Relaxed surfaces of NbSiIr (F-43m)

Miller indices refer to the conventional cell with roughly a = 5.9 Å. A slab's termination, or an adsorbate's site, needn't be the most stable one. Unless it was free, the lattice is the bulk crystal's, which may come from another functional.

A (111) slab (5 Ir, 5 Nb and 5 Si atoms), relaxed in r2SCAN with the first 7 atoms held:
15
Lattice="4.1856 0 0 -2.0928 3.6248 0 0 0 30.1589" pbc="T T F"
Ir 0 0 11.662
Nb 0 2.417 12.516
Si 0 0 14.225
Ir 0 2.417 15.079
Nb 2.093 1.208 15.934
Si 0 2.417 17.643
Ir 2.093 1.208 18.497
Si 0 2.417 7.735
Ir 2.093 1.208 8.312
Nb 0 0 9.07
Si 2.093 1.208 10.815
Nb 0 0 19.327
Si 2.093 1.208 21.106
Ir 0 0 21.891
Nb 0 2.417 22.702

A (110) slab (7 Ir, 7 Nb and 7 Si atoms), relaxed in r2SCAN:
21
Lattice="4.1856 0 0 0 5.9193 0 0 0 27.3368" pbc="T T F"
Nb 0 5.857 7.364
Ir 2.093 1.421 7.542
Si 0 2.794 7.51
Si 2.093 0.018 9.484
Nb 2.093 3.009 9.476
Ir 0 4.496 9.473
Nb 0 0.039 11.574
Ir 2.093 1.513 11.579
Si 0 2.994 11.582
Si 2.093 0.034 13.668
Nb 2.093 2.999 13.668
Ir 0 4.479 13.668
Nb 0 0.039 15.762
Ir 2.093 1.513 15.758
Si 0 2.994 15.754
Si 2.093 0.018 17.853
Nb 2.093 3.009 17.861
Ir 0 4.496 17.864
Ir 2.093 1.421 19.795
Si 0 2.794 19.827
Nb 0 5.857 19.973

A (331) slab (10 Ir, 10 Nb and 10 Si atoms), relaxed in r2SCAN with the first 12 atoms held:
30
Lattice="4.1856 0 0 2.0928 9.1223 0 0 0 27.6809" pbc="T T F"
Si 4.186 3.841 11.464
Ir 2.093 2.401 11.803
Nb 4.186 0.96 12.143
Si 2.093 7.202 12.822
Ir 4.186 5.761 13.161
Nb 2.093 4.321 13.501
Si 2.093 1.44 14.18
Ir 0 0 14.519
Nb 4.186 7.682 14.859
Si 4.186 4.801 15.538
Ir 2.093 3.361 15.877
Nb 4.186 1.92 16.217
Si 4.186 2.564 7.743
Ir 2.093 1.299 7.944
Nb 2.093 8.936 8.082
Si 2.093 6.151 8.866
Ir 4.186 4.773 9.118
Nb 2.093 3.353 9.371
Si 2.093 0.436 10.156
Ir 2.093 8.158 10.461
Nb 4.186 6.711 10.776
Si 2.093 8.185 16.927
Ir 4.186 6.775 17.238
Nb 2.093 5.323 17.532
Si 2.093 2.331 18.284
Ir 4.186 0.935 18.605
Nb 4.186 8.591 18.977
Si 4.186 5.572 19.516
Ir 2.093 4.228 19.771
Nb 4.186 2.887 20.252

A (311) slab (9 Ir, 9 Nb and 9 Si atoms), relaxed in r2SCAN with the first 12 atoms held:
27
Lattice="4.1856 0 0 -2.0928 6.941 0 0 0 30.3965" pbc="T T F"
Nb 2.093 0.631 12.298
Ir 0 5.048 12.744
Si 0 2.524 13.19
Nb 2.093 4.417 14.083
Ir 2.093 1.893 14.529
Si 0 6.31 14.975
Nb 0 1.262 15.868
Ir 2.093 5.679 16.314
Si 2.093 3.155 16.76
Nb 0 5.048 17.652
Ir 0 2.524 18.098
Si 0 0 18.545
Ir 2.093 0.726 7.611
Si 0 5.274 8.097
Nb 0 0.078 8.722
Ir 2.093 4.512 9.217
Si 2.093 2.013 9.644
Nb 0 3.778 10.502
Ir 0 1.278 10.98
Si 2.093 5.689 11.409
Nb 2.093 1.913 19.42
Ir 0 6.303 19.86
Si 0 3.853 20.37
Nb 2.093 5.831 21.323
Ir 2.093 3.224 21.626
Si 2.093 0.627 22.018
Nb 0 2.16 22.621
